Relaxed structures from a DFT study of a Si vacancy near the interface of pseudomorphic Si0.5Ge0.5 on Si(001)

They can include metastable forms and reference structures, such as a clean host or a free molecule. Learned potentials proposed many of the starting structures, and made any amorphous part.

A periodic cell (Ge60Si179, charge +1, net moment 1 μB), relaxed in HSE06:
239
Lattice="12.174 0 0 0 12.174 0 0 0 33.1968" pbc="T T T"
Ge 7.907 0.596 0.692
Si 11.59 1.818 0.675
Si 3.043 3.02 0.733
Si 6.671 4.265 0.672
Ge 10.343 5.472 0.669
Ge 1.833 6.669 0.717
Si 5.464 7.967 0.688
Ge 9.114 9.164 0.703
Ge 0.627 10.31 0.701
Si 4.267 11.572 0.727
Ge 0.024 0.023 2.113
Si 3.651 1.207 2.113
Ge 7.246 2.454 2.111
Ge 10.995 3.629 2.101
Si 2.411 4.815 2.112
Ge 6.072 6.111 2.053
Ge 9.784 7.319 2.132
Si 1.227 8.496 2.125
Si 4.892 9.765 2.097
Si 8.476 10.963 2.129
Si 1.862 0.619 3.517
Si 5.439 1.792 3.52
Ge 9.123 3.046 3.523
Si 0.625 4.261 3.522
Ge 4.226 5.477 3.5
Ge 7.894 6.735 3.529
Si 11.635 7.883 3.519
Ge 3.054 9.154 3.509
Si 6.677 10.368 3.512
Ge 10.315 11.562 3.509
Si 6.075 0.001 4.902
Ge 1.222 2.434 4.947
Ge 4.856 3.621 4.946
Si 0.021 6.069 4.888
Si 3.643 7.309 4.9
Si 7.278 8.57 4.898
Ge 10.992 9.706 4.906
Si 2.463 11.009 4.906
Ge 9.72 1.217 4.996
Ge 8.493 4.878 4.968
Si 7.841 0.624 6.329
Ge 10.393 5.483 6.35
Ge 1.839 6.667 6.313
Ge 5.465 7.912 6.293
Ge 9.118 9.098 6.32
Ge 0.642 10.427 6.338
Si 4.259 11.605 6.278
Si 11.574 1.822 6.378
Si 3.031 3.066 6.373
Si 6.679 4.224 6.355
Ge 3.651 1.222 7.748
Si 7.255 2.421 7.718
Si 10.993 3.633 7.729
Ge 1.197 8.528 7.741
Ge 4.838 9.788 7.705
Ge 8.544 10.996 7.722
Si 0.005 0.048 7.789
Si 2.458 4.863 7.754
Ge 6.074 6.058 7.752
Si 9.716 7.289 7.756
Si 5.476 1.878 9.146
Ge 9.126 3.022 9.075
Si 7.917 6.705 9.115
Ge 6.691 10.381 9.148
Si 10.378 11.555 9.138
Si 1.814 0.63 9.17
Ge 0.628 4.245 9.17
Si 4.237 5.464 9.157
Ge 11.523 7.903 9.187
Ge 3.021 9.167 9.195
Ge 9.732 1.188 10.549
Si 4.817 3.656 10.529
Ge 8.514 4.885 10.505
Si 10.914 9.761 10.549
Ge 6.103 0.077 10.575
Si 1.268 2.422 10.587
Si 0.029 6.079 10.579
Ge 3.659 7.284 10.601
Ge 7.306 8.506 10.557
Si 2.381 11.016 10.557
Ge 6.652 4.255 11.925
Si 9.126 9.179 11.939
Si 7.931 0.631 12.009
Ge 11.597 1.806 11.978
Si 3.056 3.059 11.973
Ge 10.358 5.485 11.959
Si 1.817 6.646 11.981
Si 5.499 7.913 11.986
Ge 0.558 10.382 11.965
Ge 4.21 11.622 11.959
Si 7.309 2.462 13.337
Si 8.569 10.975 13.331
Si 12.122 0.001 13.431
Si 3.645 1.265 13.372
Ge 10.937 3.635 13.43
Si 2.417 4.85 13.373
Ge 6.049 6.091 13.412
Ge 9.695 7.352 13.362
Ge 1.223 8.502 13.352
Ge 4.897 9.769 13.366
Ge 1.823 0.621 14.76
Ge 5.513 1.837 14.783
Si 9.04 3.048 14.787
Si 0.612 4.269 14.772
Si 4.199 5.462 14.79
Si 7.904 6.685 14.782
Ge 11.542 7.961 14.809
Ge 3.081 9.095 14.808
Ge 6.781 10.43 14.8
Si 10.29 11.573 14.801
Si 8.5 4.878 16.149
Si 6.415 0.153 16.239
Ge 9.339 1.139 16.23
Ge 1.096 2.431 16.202
Si 4.803 3.66 16.16
Ge 0.001 6.075 16.197
Si 3.661 7.256 16.201
Ge 7.344 8.519 16.195
Si 10.98 9.814 16.197
Ge 2.564 10.999 16.214
Si 6.659 4.266 17.488
Si 11.355 1.766 17.572
Si 3.009 3.032 17.566
Si 10.303 5.459 17.556
Si 1.849 6.697 17.583
Si 5.478 7.892 17.558
Si 9.183 9.171 17.579
Si 0.651 10.38 17.569
Si 4.501 11.634 17.569
Si 12.148 0.003 18.922
Si 3.667 1.213 18.907
Si 10.931 3.645 18.915
Si 2.436 4.86 18.929
Si 6.089 6.077 18.933
Si 9.753 7.309 18.916
Si 1.226 8.533 18.917
Si 4.905 9.74 18.916
Si 7.259 2.557 18.974
Si 8.527 10.955 18.957
Si 1.826 0.604 20.259
Si 5.476 1.791 20.282
Si 9.144 3.013 20.286
Si 0.602 4.245 20.27
Si 4.265 5.464 20.282
Si 7.925 6.691 20.27
Si 11.578 7.905 20.278
Si 3.057 9.144 20.265
Si 6.713 10.324 20.292
Si 10.348 11.553 20.296
Si 1.222 2.425 21.628
Si 4.889 3.655 21.646
Si 8.509 4.867 21.639
Si 0.005 6.075 21.632
Si 3.66 7.308 21.628
Si 10.959 9.719 21.648
Si 2.433 10.956 21.631
Si 6.097 12.15 21.649
Si 9.741 1.196 21.659
Si 7.316 8.501 21.656
Si 7.915 0.594 23.012
Si 11.576 1.817 23
Si 3.049 3.027 22.99
Si 6.704 4.249 23.012
Si 10.357 5.46 22.991
Si 1.834 6.688 22.988
Si 5.48 7.899 23.001
Si 9.139 9.113 23.008
Si 0.614 10.338 22.998
Si 4.258 11.559 22.996
Si 2.446 4.864 24.348
Si 3.655 1.209 24.358
Si 7.312 2.422 24.369
Si 10.965 3.642 24.359
Si 6.088 6.079 24.367
Si 9.742 7.284 24.36
Si 1.222 8.51 24.354
Si 4.87 9.73 24.354
Si 8.525 10.94 24.367
Si 0.003 12.163 24.359
Si 1.828 0.604 25.716
Si 5.48 1.817 25.719
Si 9.14 3.032 25.722
Si 0.618 4.257 25.713
Si 4.263 5.465 25.72
Si 7.919 6.682 25.723
Si 11.571 7.901 25.716
Si 3.046 9.121 25.714
Si 6.694 10.335 25.718
Si 10.351 11.556 25.721
Si 9.744 1.207 27.084
Si 1.223 2.433 27.075
Si 4.874 3.641 27.081
Si 8.526 4.856 27.083
Si 0.007 6.08 27.08
Si 3.652 7.295 27.073
Si 7.305 8.51 27.078
Si 10.957 9.728 27.078
Si 2.438 10.95 27.07
Si 6.087 12.164 27.076
Si 7.91 0.601 28.436
Si 11.573 1.822 28.438
Si 3.047 3.04 28.438
Si 6.699 4.247 28.442
Si 10.353 5.47 28.439
Si 1.83 6.694 28.44
Si 5.477 7.898 28.431
Si 9.128 9.124 28.439
Si 0.614 10.345 28.43
Si 4.26 11.558 28.433
Si 3.652 1.211 29.794
Si 7.301 2.42 29.805
Si 10.963 3.645 29.8
Si 2.442 4.869 29.798
Si 6.082 6.074 29.796
Si 9.733 7.296 29.796
Si 1.221 8.526 29.795
Si 4.87 9.727 29.783
Si 8.52 10.954 29.799
Si 0.015 12.171 29.795
Si 11.562 7.915 31.142
Si 6.684 10.344 31.148
Si 10.357 11.57 31.144
Si 1.839 0.601 31.167
Si 5.466 1.823 31.164
Si 9.133 3.032 31.154
Si 0.622 4.25 31.155
Si 4.262 5.475 31.169
Si 7.9 6.691 31.155
Si 3.051 9.13 31.154
Si 9.768 1.217 32.516
Si 1.238 2.431 32.529
Si 4.845 3.643 32.536
Si 8.485 4.85 32.501
Si 0.007 6.088 32.483
Si 3.67 7.316 32.519
Si 7.278 8.52 32.508
Si 10.956 9.744 32.493
Si 2.475 10.954 32.526
Si 6.055 12.16 32.511

A periodic cell (Ge60Si179, charge -1, net moment 1 μB), relaxed in HSE06:
239
Lattice="12.174 0 0 0 12.174 0 0 0 33.1968" pbc="T T T"
Ge 7.898 0.598 0.685
Si 11.581 1.818 0.668
Si 3.035 3.02 0.726
Si 6.662 4.267 0.664
Ge 10.334 5.472 0.66
Ge 1.824 6.669 0.71
Si 5.454 7.969 0.681
Ge 9.105 9.165 0.696
Ge 0.618 10.311 0.694
Si 4.258 11.573 0.721
Ge 6.063 6.112 2.046
Ge 0.015 0.022 2.108
Si 3.642 1.207 2.107
Ge 7.237 2.455 2.105
Ge 10.986 3.628 2.094
Si 2.404 4.814 2.106
Ge 9.776 7.319 2.125
Si 1.22 8.497 2.119
Si 4.885 9.765 2.091
Si 8.468 10.964 2.123
Si 1.854 0.616 3.512
Si 5.431 1.79 3.515
Ge 9.115 3.045 3.519
Si 0.617 4.258 3.514
Ge 4.219 5.475 3.496
Ge 7.887 6.734 3.524
Si 11.628 7.881 3.512
Ge 3.048 9.152 3.504
Si 6.671 10.367 3.508
Ge 10.307 11.559 3.507
Si 6.069 0 4.899
Ge 1.213 2.43 4.941
Ge 4.85 3.618 4.943
Si 0.016 6.066 4.879
Si 3.637 7.307 4.897
Si 7.275 8.569 4.895
Ge 10.985 9.701 4.904
Si 2.458 11.006 4.902
Ge 9.712 1.216 4.992
Ge 8.486 4.877 4.964
Si 7.836 0.619 6.328
Ge 10.389 5.482 6.342
Ge 1.832 6.661 6.308
Ge 5.462 7.908 6.289
Ge 9.113 9.092 6.323
Ge 0.637 10.421 6.334
Si 4.254 11.6 6.276
Si 11.565 1.821 6.375
Si 3.023 3.059 6.368
Si 6.675 4.218 6.353
Ge 3.647 1.219 7.746
Si 7.255 2.417 7.718
Si 10.987 3.635 7.726
Si 2.45 4.855 7.75
Ge 6.072 6.053 7.749
Ge 1.188 8.519 7.739
Ge 4.837 9.782 7.704
Ge 8.54 10.991 7.725
Si 12.172 0.043 7.781
Si 9.714 7.279 7.758
Si 5.477 1.869 9.145
Ge 9.127 3.018 9.079
Si 4.232 5.454 9.148
Si 7.916 6.688 9.116
Si 10.378 11.548 9.139
Si 1.804 0.627 9.161
Ge 0.619 4.247 9.17
Ge 11.515 7.899 9.195
Ge 3.016 9.155 9.184
Ge 6.688 10.374 9.153
Ge 9.743 1.183 10.549
Si 4.822 3.652 10.524
Ge 8.505 4.87 10.522
Si 2.377 11.005 10.535
Ge 6.097 0.069 10.582
Si 1.26 2.42 10.58
Si 0.027 6.079 10.593
Ge 3.655 7.27 10.592
Ge 7.308 8.489 10.553
Si 10.901 9.755 10.561
Ge 4.189 11.601 11.944
Si 7.944 0.624 12
Ge 11.605 1.8 11.989
Si 3.053 3.053 11.951
Ge 6.649 4.218 11.953
Ge 10.354 5.484 11.972
Si 1.822 6.646 11.994
Si 5.493 7.896 11.971
Si 9.103 9.189 11.955
Ge 0.566 10.373 11.954
Si 3.68 1.277 13.344
Ge 4.962 9.765 13.344
Si 7.267 2.4 13.37
Ge 10.92 3.629 13.44
Si 2.428 4.836 13.372
Ge 6.048 6.079 13.411
Ge 9.681 7.357 13.372
Ge 1.243 8.512 13.369
Si 8.505 10.97 13.353
Si 12.148 12.153 13.431
Ge 1.871 0.608 14.743
Ge 5.551 1.539 14.829
Si 9.016 3.046 14.783
Si 0.618 4.256 14.766
Si 4.226 5.39 14.802
Si 7.875 6.73 14.8
Ge 11.545 7.968 14.809
Ge 3.138 9.099 14.795
Si 10.296 11.563 14.758
Ge 6.635 10.748 14.859
Si 4.861 3.528 16.125
Ge 7.297 8.657 16.129
Ge 9.409 1.125 16.187
Ge 1.135 2.418 16.195
Si 8.462 4.882 16.155
Ge 0.002 6.07 16.188
Si 3.69 7.233 16.187
Si 11.011 9.835 16.192
Ge 2.752 11.046 16.229
Si 11.387 1.774 17.543
Si 6.639 4.235 17.519
Si 10.291 5.453 17.539
Si 5.494 7.924 17.549
Si 0.734 10.413 17.533
Si 7.381 0.421 17.581
Si 3.045 3.021 17.553
Si 1.861 6.699 17.564
Si 9.172 9.175 17.551
Si 4.775 11.741 17.607
Si 12.157 0.006 18.899
Si 3.701 1.221 18.928
Si 7.223 2.398 18.897
Si 10.901 3.63 18.902
Si 2.439 4.856 18.908
Si 6.08 6.078 18.892
Si 9.735 7.31 18.886
Si 1.235 8.545 18.891
Si 4.918 9.765 18.916
Si 8.455 10.952 18.923
Si 1.827 0.611 20.244
Si 9.08 3.009 20.249
Si 0.587 4.248 20.24
Si 11.568 7.914 20.242
Si 10.318 11.569 20.248
Si 5.451 1.874 20.338
Si 4.258 5.485 20.271
Si 7.909 6.686 20.254
Si 3.054 9.165 20.25
Si 6.706 10.292 20.336
Si 9.724 1.21 21.625
Si 1.214 2.436 21.611
Si 8.503 4.854 21.611
Si 12.168 6.082 21.605
Si 3.65 7.323 21.612
Si 10.934 9.733 21.605
Si 2.42 10.967 21.622
Si 6.078 12.17 21.634
Si 4.853 3.69 21.678
Si 7.308 8.476 21.671
Si 7.904 0.6 22.993
Si 11.559 1.825 22.974
Si 3.019 3.056 22.999
Si 6.695 4.274 23.009
Si 10.338 5.469 22.966
Si 1.819 6.7 22.969
Si 5.463 7.9 23.004
Si 9.135 9.114 22.999
Si 0.587 10.349 22.971
Si 4.247 11.57 22.988
Si 12.16 -0.001 24.339
Si 3.638 1.222 24.346
Si 7.3 2.432 24.35
Si 10.95 3.652 24.337
Si 9.74 7.288 24.349
Si 1.202 8.522 24.333
Si 4.857 9.74 24.345
Si 8.515 10.947 24.349
Si 2.416 4.882 24.35
Si 6.077 6.087 24.372
Si 1.812 0.611 25.701
Si 5.468 1.826 25.704
Si 9.127 3.041 25.705
Si 0.593 4.269 25.707
Si 4.246 5.473 25.715
Si 7.911 6.696 25.716
Si 11.56 7.908 25.708
Si 3.028 9.129 25.698
Si 6.684 10.343 25.705
Si 10.338 11.564 25.707
Si 9.732 1.216 27.07
Si 1.207 2.44 27.062
Si 4.86 3.646 27.07
Si 8.515 4.864 27.071
Si 12.164 6.089 27.076
Si 3.636 7.305 27.063
Si 7.296 8.521 27.07
Si 10.947 9.738 27.067
Si 2.423 10.958 27.058
Si 6.076 12.172 27.061
Si 7.899 0.608 28.424
Si 11.561 1.828 28.427
Si 3.033 3.043 28.427
Si 6.687 4.254 28.43
Si 10.337 5.477 28.433
Si 1.818 6.699 28.433
Si 5.465 7.906 28.419
Si 9.119 9.134 28.431
Si 0.602 10.351 28.421
Si 4.249 11.564 28.419
Si 0.004 0.003 29.786
Si 3.64 1.215 29.784
Si 7.29 2.426 29.794
Si 10.952 3.65 29.791
Si 2.432 4.872 29.788
Si 6.07 6.081 29.784
Si 9.72 7.303 29.789
Si 1.209 8.532 29.786
Si 4.858 9.734 29.772
Si 8.51 10.963 29.79
Si 9.122 3.035 31.145
Si 0.612 4.253 31.146
Si 7.888 6.696 31.147
Si 11.551 7.919 31.134
Si 3.041 9.133 31.145
Si 6.674 10.349 31.138
Si 10.347 11.574 31.136
Si 1.829 0.604 31.159
Si 5.455 1.826 31.154
Si 4.252 5.478 31.16
Si 9.759 1.221 32.508
Si 1.229 2.433 32.522
Si 4.836 3.645 32.527
Si 8.475 4.854 32.492
Si 12.171 6.091 32.474
Si 3.661 7.319 32.51
Si 7.267 8.524 32.501
Si 10.946 9.747 32.486
Si 2.466 10.957 32.519
Si 6.046 12.163 32.503

A periodic cell (Ge60Si179, charge -2), relaxed in HSE06:
239
Lattice="12.174 0 0 0 12.174 0 0 0 33.1968" pbc="T T T"
Ge 7.9 0.597 0.689
Si 11.584 1.818 0.673
Si 3.036 3.02 0.73
Si 6.664 4.266 0.668
Ge 10.336 5.471 0.665
Ge 1.825 6.669 0.714
Si 5.455 7.968 0.684
Ge 9.107 9.164 0.7
Ge 0.619 10.312 0.7
Si 4.259 11.572 0.724
Ge 0.021 0.025 2.116
Si 3.647 1.208 2.113
Ge 7.243 2.456 2.112
Ge 10.991 3.629 2.102
Si 2.408 4.815 2.113
Ge 6.067 6.113 2.051
Ge 9.781 7.32 2.132
Si 1.223 8.498 2.125
Si 4.888 9.767 2.096
Si 8.474 10.965 2.129
Si 1.86 0.622 3.522
Si 5.436 1.793 3.523
Ge 9.121 3.046 3.53
Si 0.622 4.262 3.525
Ge 4.224 5.478 3.504
Ge 7.891 6.736 3.531
Si 11.633 7.885 3.523
Ge 3.051 9.156 3.512
Si 6.676 10.37 3.513
Ge 10.313 11.562 3.516
Si 6.077 0.004 4.907
Si 0.023 6.072 4.893
Si 3.645 7.312 4.906
Si 7.281 8.574 4.901
Ge 10.994 9.706 4.917
Si 2.464 11.013 4.913
Ge 9.722 1.218 5.006
Ge 1.223 2.438 4.957
Ge 4.858 3.622 4.953
Ge 8.491 4.881 4.973
Si 7.843 0.625 6.34
Ge 1.843 6.671 6.321
Ge 5.47 7.916 6.299
Ge 9.118 9.101 6.333
Si 4.263 11.607 6.287
Si 11.576 1.825 6.393
Si 3.036 3.07 6.386
Si 6.682 4.224 6.366
Ge 10.392 5.487 6.356
Ge 0.646 10.429 6.351
Si 7.263 2.422 7.733
Si 10.99 3.639 7.74
Ge 4.853 9.791 7.717
Ge 8.549 10.999 7.74
Si 0.011 0.05 7.808
Ge 3.659 1.225 7.76
Si 2.468 4.871 7.769
Ge 6.082 6.063 7.761
Si 9.719 7.289 7.769
Ge 1.209 8.532 7.758
Ge 9.133 3.02 9.099
Si 7.922 6.7 9.133
Si 1.825 0.631 9.186
Si 5.486 1.877 9.164
Ge 0.629 4.254 9.175
Si 4.249 5.478 9.175
Ge 11.527 7.911 9.198
Ge 3.038 9.171 9.209
Ge 6.699 10.386 9.174
Si 10.382 11.56 9.162
Si 4.83 3.665 10.537
Ge 8.506 4.877 10.534
Ge 6.109 0.08 10.607
Ge 9.731 1.185 10.585
Si 1.268 2.432 10.589
Si 0.04 6.09 10.591
Ge 3.69 7.303 10.633
Ge 7.319 8.502 10.576
Si 10.92 9.762 10.572
Si 2.422 11.02 10.575
Ge 11.615 1.804 11.995
Si 3.056 3.069 11.963
Ge 6.657 4.213 11.971
Ge 10.37 5.487 11.969
Si 1.832 6.665 11.995
Si 5.521 7.958 12.039
Si 9.127 9.191 11.967
Ge 0.589 10.383 11.959
Ge 4.226 11.637 12.011
Si 7.934 0.627 12.054
Si 3.722 1.339 13.386
Si 7.218 2.4 13.421
Ge 10.921 3.632 13.441
Si 2.427 4.859 13.372
Ge 6.055 6.087 13.416
Ge 9.697 7.348 13.378
Ge 1.264 8.525 13.378
Si 8.532 10.953 13.379
Si 0.005 12.161 13.432
Ge 5.036 9.843 13.462
Ge 1.891 0.636 14.739
Si 9.025 3.013 14.776
Si 0.62 4.261 14.763
Si 4.208 5.449 14.805
Si 7.906 6.66 14.803
Ge 11.562 7.965 14.813
Ge 3.148 9.136 14.816
Si 10.338 11.556 14.752
Ge 5.534 1.56 14.96
Ge 6.796 10.719 15.043
Si 4.833 3.596 16.094
Ge 7.343 8.553 16.132
Ge 9.422 1.097 16.173
Ge 1.136 2.428 16.196
Si 8.473 4.829 16.159
Ge 0.004 6.064 16.192
Si 3.681 7.268 16.195
Si 11.01 9.82 16.197
Ge 2.721 11.067 16.238
Si 7.289 0.28 17.37
Si 11.388 1.764 17.525
Si 3.045 3.039 17.544
Si 6.624 4.215 17.507
Si 10.294 5.428 17.538
Si 0.72 10.407 17.536
Si 1.857 6.7 17.568
Si 5.503 7.91 17.551
Si 9.185 9.124 17.56
Si 4.725 11.748 17.596
Si 7.191 2.294 18.784
Si 3.665 1.22 18.92
Si 10.89 3.604 18.897
Si 2.425 4.852 18.91
Si 6.075 6.057 18.889
Si 9.746 7.277 18.896
Si 1.226 8.539 18.895
Si 4.9 9.762 18.9
Si 8.421 10.937 18.857
Si 12.137 12.172 18.894
Si 1.804 0.606 20.24
Si 9.03 2.962 20.186
Si 0.572 4.234 20.239
Si 7.902 6.669 20.25
Si 11.567 7.896 20.249
Si 3.052 9.146 20.246
Si 10.279 11.553 20.21
Si 5.449 1.85 20.298
Si 4.252 5.468 20.269
Si 6.698 10.281 20.307
Si 9.702 1.195 21.595
Si 1.199 2.424 21.611
Si 8.488 4.814 21.578
Si 12.162 6.065 21.609
Si 3.642 7.306 21.61
Si 10.915 9.729 21.585
Si 2.412 10.956 21.609
Si 6.069 12.155 21.612
Si 4.853 3.662 21.656
Si 7.299 8.469 21.654
Si 10.319 5.444 22.947
Si 7.891 0.587 22.977
Si 11.535 1.812 22.957
Si 3.017 3.038 22.986
Si 6.686 4.256 22.994
Si 1.814 6.682 22.969
Si 5.459 7.888 22.994
Si 9.124 9.103 22.987
Si 0.574 10.339 22.953
Si 4.241 11.558 22.974
Si 3.633 1.208 24.338
Si 7.292 2.418 24.34
Si 10.938 3.637 24.328
Si 2.416 4.863 24.344
Si 9.728 7.271 24.332
Si 1.192 8.513 24.322
Si 4.85 9.729 24.336
Si 8.506 10.938 24.338
Si 12.148 12.163 24.325
Si 6.073 6.073 24.359
Si 1.803 0.6 25.69
Si 5.462 1.815 25.698
Si 9.118 3.03 25.7
Si 0.586 4.254 25.697
Si 4.243 5.461 25.708
Si 7.904 6.684 25.707
Si 11.55 7.894 25.695
Si 3.019 9.12 25.688
Si 6.678 10.334 25.698
Si 10.33 11.553 25.698
Si 9.727 1.206 27.065
Si 1.202 2.429 27.056
Si 4.857 3.636 27.066
Si 8.51 4.854 27.066
Si 12.16 6.078 27.067
Si 3.632 7.296 27.055
Si 7.291 8.512 27.063
Si 10.94 9.726 27.057
Si 2.417 10.949 27.05
Si 6.072 12.163 27.057
Si 7.895 0.6 28.421
Si 11.557 1.819 28.423
Si 3.029 3.035 28.422
Si 6.684 4.246 28.428
Si 10.334 5.469 28.428
Si 1.813 6.691 28.426
Si 5.46 7.899 28.415
Si 9.114 9.126 28.426
Si 0.596 10.342 28.415
Si 4.243 11.557 28.415
Si 3.638 1.209 29.782
Si 7.289 2.42 29.793
Si 10.951 3.643 29.789
Si 2.43 4.866 29.785
Si 6.068 6.075 29.782
Si 9.719 7.297 29.786
Si 1.207 8.525 29.782
Si 4.856 9.728 29.77
Si 8.508 10.956 29.788
Si 0.001 12.169 29.783
Si 9.122 3.031 31.146
Si 0.611 4.249 31.146
Si 7.887 6.692 31.146
Si 11.55 7.915 31.134
Si 3.039 9.129 31.144
Si 6.672 10.344 31.138
Si 10.346 11.57 31.137
Si 1.827 0.599 31.159
Si 5.454 1.822 31.154
Si 4.25 5.474 31.159
Si 9.761 1.218 32.511
Si 1.23 2.43 32.523
Si 4.838 3.643 32.529
Si 8.476 4.851 32.494
Si 12.172 6.088 32.476
Si 3.661 7.316 32.511
Si 7.268 8.521 32.502
Si 10.947 9.745 32.488
Si 2.466 10.954 32.52
Si 6.047 12.16 32.505
